Relaxed structures from a DFT study of an N vacancy in a stack of amorphous Al2O3 between TiN(001) electrodes with 5.2 more O per nm²

They can include metastable forms and reference structures, such as a clean host or a free molecule. Learned potentials proposed many of the starting structures, and made any amorphous part.

A periodic cell (Al68N64O114Ti65), relaxed in r2SCAN:
311
Lattice="10.79 0 0 0 10.79 0 0.1492 -0.0123 27.499" pbc="T T T"
Ti 8.825 4.155 0
N 0.965 0.538 0.128
N 5.147 1.315 0.147
N 9.304 2.178 0.128
N 2.665 2.972 0.138
N 6.8 3.819 0.135
N 0.165 4.608 0.104
Ti 2.3 5.024 0.078
N 4.322 5.461 0.097
N 8.475 6.348 0.11
Ti 10.585 6.84 0.094
Ti 8.054 8.482 0.064
N 7.624 10.46 0.139
N 1.831 7.15 0.235
N 5.94 7.955 0.187
N 10.111 8.839 0.181
N 3.489 9.609 0.202
N 8.873 4.233 2.134
N 9.705 0.1 2.197
Ti 0.962 0.521 2.222
N 3.068 0.911 2.211
Ti 5.16 1.326 2.208
N 7.213 1.746 2.187
Ti 9.277 2.147 2.212
N 0.583 2.578 2.186
Ti 2.698 2.985 2.214
N 4.725 3.398 2.224
Ti 6.76 3.771 2.213
Ti 0.188 4.624 2.199
N 2.246 5.056 2.188
Ti 4.304 5.477 2.24
N 6.383 5.895 2.164
Ti 8.47 6.302 2.193
N 10.544 6.732 2.192
Ti 1.854 7.153 2.2
N 3.893 7.549 2.224
Ti 5.913 7.989 2.218
N 8.042 8.396 2.178
N 1.411 9.232 2.216
Ti 3.469 9.618 2.24
N 5.554 10.047 2.206
Ti 7.639 10.509 2.232
Ti 10.152 8.841 2.263
Ti 9.728 0.069 4.332
N 0.989 0.511 4.329
Ti 3.064 0.912 4.347
N 5.145 1.332 4.327
Ti 7.222 1.747 4.343
N 9.292 2.154 4.321
Ti 0.577 2.572 4.349
N 2.654 2.979 4.327
N 6.807 3.819 4.324
Ti 8.896 4.257 4.317
N 0.163 4.647 4.322
Ti 2.241 4.991 4.317
N 4.318 5.476 4.347
Ti 6.39 5.89 4.321
N 8.452 6.312 4.316
Ti 10.457 6.72 4.292
N 5.982 7.97 4.332
Ti 8.044 8.382 4.309
Ti 1.399 9.295 4.337
N 3.476 9.629 4.339
Ti 5.529 10.024 4.346
N 7.627 10.464 4.333
Ti 4.717 3.425 4.365
Ti 3.975 7.553 4.372
N 10.117 8.802 4.354
Ti 0.968 0.473 6.441
Ti 5.171 1.298 6.428
Ti 9.283 2.148 6.435
Ti 2.656 3.003 6.437
Ti 6.797 3.8 6.45
Ti 0.167 4.7 6.423
Ti 8.494 6.336 6.432
N 10.533 6.735 6.45
Ti 5.986 7.995 6.435
Ti 3.461 9.597 6.426
Ti 7.665 10.465 6.435
N 9.713 0.082 6.467
N 3.064 0.908 6.484
N 7.225 1.736 6.484
N 0.579 2.586 6.488
N 4.721 3.401 6.495
N 8.884 4.244 6.479
N 2.224 5.072 6.485
Ti 4.28 5.502 6.463
N 6.393 5.899 6.476
Ti 1.777 7.14 6.546
N 3.89 7.554 6.499
N 8.052 8.389 6.479
Ti 10.123 8.79 6.468
N 1.398 9.205 6.475
N 5.561 10.038 6.478
N 1.024 0.502 8.498
N 5.135 1.318 8.49
N 9.311 2.164 8.481
N 2.648 2.972 8.514
N 6.815 3.808 8.496
N 4.317 5.488 8.525
N 8.448 6.34 8.514
N 1.785 7.127 8.494
N 6.001 7.971 8.519
N 10.093 8.803 8.541
N 3.485 9.621 8.501
N 7.644 10.46 8.543
N 0.138 4.681 8.569
Ti 3.063 0.885 8.695
Ti 7.239 1.689 8.688
Ti 0.6 2.56 8.69
Ti 4.68 3.34 8.656
Ti 8.909 4.228 8.654
Ti 6.461 5.942 8.688
Ti 3.934 7.589 8.656
Ti 2.166 5.074 8.754
Ti 1.41 9.209 8.818
Ti 5.541 10.038 8.755
Ti 9.765 0.099 8.892
Ti 8.001 8.446 8.882
Ti 10.421 6.771 8.991
O 7.177 1.936 10.475
O 4.852 3.604 10.504
O 8.647 4.134 10.547
O 2.502 5.174 10.522
O 6.29 5.593 10.496
O 3.922 7.313 10.536
O 1.571 8.988 10.52
O 5.504 9.951 10.548
O 10.009 0.173 10.568
O 3.117 0.923 10.609
O 0.576 2.626 10.596
O 10.116 6.903 10.708
Al 6.768 3.783 10.842
Al 4.407 5.532 10.77
O 7.879 8.526 10.797
Al 10.003 3.459 11.501
Al 1.976 1.908 11.638
Al 2.644 8.096 11.575
Al 4.368 0.153 11.756
Al 9.234 7.965 11.847
Al 6.831 9.639 11.947
Al 7.33 1.479 12.249
O 2.677 3.383 12.256
Al 1.909 4.999 12.296
Al 10.095 0.077 12.402
O 9.092 2.254 12.441
O 3.589 9.387 12.36
O 8.263 10.667 12.371
O 5.979 0.33 12.529
O 6.386 3.108 12.511
O 0.159 4.56 12.469
O 4.477 5.244 12.513
O 1.976 6.795 12.548
O 10.428 9.089 12.532
O 1.031 0.887 12.695
Al 4.496 3.327 12.707
O 4.013 1.493 12.948
O 6.043 8.569 13.227
O 8.607 7.771 13.52
Al 4.391 8.766 13.811
Al 9.294 2.462 14.199
Al 10.414 8.341 14.165
O 10.028 0.552 14.251
O 8.948 4.251 14.314
O 1.92 4.954 14.307
Al 4.825 5.644 14.28
Al 10.777 4.649 14.355
O 10.703 6.55 14.446
Al 1.952 6.86 14.44
O 3.831 7.183 14.388
O 1.465 8.63 14.411
Al 0.972 1.265 14.494
O 4.419 3.873 14.504
O 6.55 6.118 14.506
Al 7.113 7.959 14.524
O 0.173 2.842 14.607
Al 4.032 1.059 14.678
O 2.577 2.009 14.912
O 3.839 10.07 14.922
O 7.989 1.605 15.017
Al 2.807 3.701 15.252
Al 7.817 5.148 15.274
O 7.404 9.707 15.311
Al 8.848 10.702 15.408
Al 2.264 9.541 15.65
O 9.869 9.084 15.688
O 1.33 0.187 15.901
O 5.204 1.49 15.928
Al 6.749 2.282 15.984
O 1.525 6.84 16.213
O 6.082 7.964 16.191
O 6.96 3.983 16.273
O 8.679 6.343 16.311
Al 10.537 6.458 16.279
O 10.7 4.72 16.361
O 4.362 5.545 16.506
O 2.35 3.707 17.006
Al 6.897 9.359 16.974
Al 5.453 6.68 17.171
O 2.786 8.823 17.203
O 8.892 0.114 17.251
Al 0.614 3.641 17.511
Al 9.797 9.248 17.475
Al 1.317 0.699 17.648
O 10.806 1.972 17.566
O 6.958 1.907 17.74
O 3.279 0.874 17.817
Al 5.087 1.432 17.822
Al 1.719 7.434 17.822
Al 3.606 4.693 17.878
O 10.517 7.473 17.851
Al 8.275 6.741 17.998
O 8.142 8.517 17.952
O 0.55 9.895 18.037
O 5.659 10.2 17.994
Al 6.86 3.848 18.147
O 6.733 5.865 18.14
O 4.861 3.34 18.173
Al 4.132 9.247 18.211
Al 9.004 1.681 18.271
O 8.718 3.538 18.372
O 2.355 5.896 18.496
O 4.715 7.59 18.502
O 0.376 3.971 19.322
O 9.181 6.163 19.469
O 1.467 0.724 19.555
Al 3.198 1.024 19.614
O 1.435 7.864 19.631
O 5.024 1.268 19.746
Al 9.449 4.409 19.695
O 4.32 5.273 19.793
Al 0.937 9.794 19.788
O 3.725 9.903 19.815
O 6.617 3.789 19.905
Al 10.443 7.427 19.89
O 9.2 1.237 20.038
Al 4.848 3.365 20.137
Al 5.275 6.889 20.1
O 9.99 9.209 20.088
O 3.06 2.774 20.182
Al 2.759 6.284 20.177
Al 5.642 10.309 20.241
O 6.204 8.521 20.376
Al 1.525 3.481 20.624
Al 8.826 10.341 21.006
O 3.75 7.467 21.093
O 7.096 0.162 21.18
O 1.861 5.144 21.208
O 8.911 3.902 21.324
O 6.54 6.201 21.275
O 1.661 9.784 21.427
Al 6.9 4.388 21.532
Al 9.636 2.123 21.643
O 10.64 6.858 21.636
Al 3.384 9.172 21.613
Al 6.964 7.855 21.813
O 0.556 2.672 21.852
O 5.336 3.462 21.925
O 4.89 10.1 21.933
O 8.48 8.701 22.037
O 9.884 0.33 22.253
Al 0.935 5.768 22.534
Al 6.029 0.405 22.681
Al 0.656 10.453 22.733
Al 9.743 7.797 22.86
O 7.282 4.631 23.282
O 4.717 1.375 23.439
O 9.034 2.451 23.395
O 1.625 0.919 23.527
Al 4.496 3.324 23.534
O 2.755 3.511 23.455
O 6.41 7.74 23.513
O 0.219 8.876 23.492
O 3.033 9.434 23.476
Al 1.238 2.711 23.614
Al 9.011 4.324 23.625
O 0.139 4.574 23.607
O 2.003 6.725 23.573
O 9.01 6.448 23.717
O 4.681 5.286 23.8
O 7.331 10.635 23.798
Al 3.298 0.376 23.984
Al 6.28 5.952 23.967
Al 1.815 8.376 24.212
Al 8.531 1.075 24.428
Al 3.241 5.866 24.565
Al 6.953 9.052 24.628
O 0.688 2.874 25.436
O 4.872 3.312 25.403
O 9.714 0.252 25.457
O 9.196 4.521 25.518
Al 0.338 4.764 25.494
Al 8.75 6.476 25.505
O 3.791 7.29 25.52
O 7.45 1.815 25.603
O 6.905 6.015 25.618
O 8.227 8.292 25.616
O 5.674 9.718 25.612
O 3.253 0.752 25.671
O 2.139 5.088 25.693
O 10.626 6.553 25.749
O 1.575 9.085 25.75
Ti 4.886 3.359 27.108
Ti 9.856 0.097 27.21
Ti 7.333 1.716 27.325
Ti 0.75 2.51 27.264
Ti 4.003 7.537 27.262
Ti 5.649 9.996 27.346
Ti 3.235 0.902 27.379
Ti 6.484 5.897 27.467
Ti 1.559 9.255 27.462
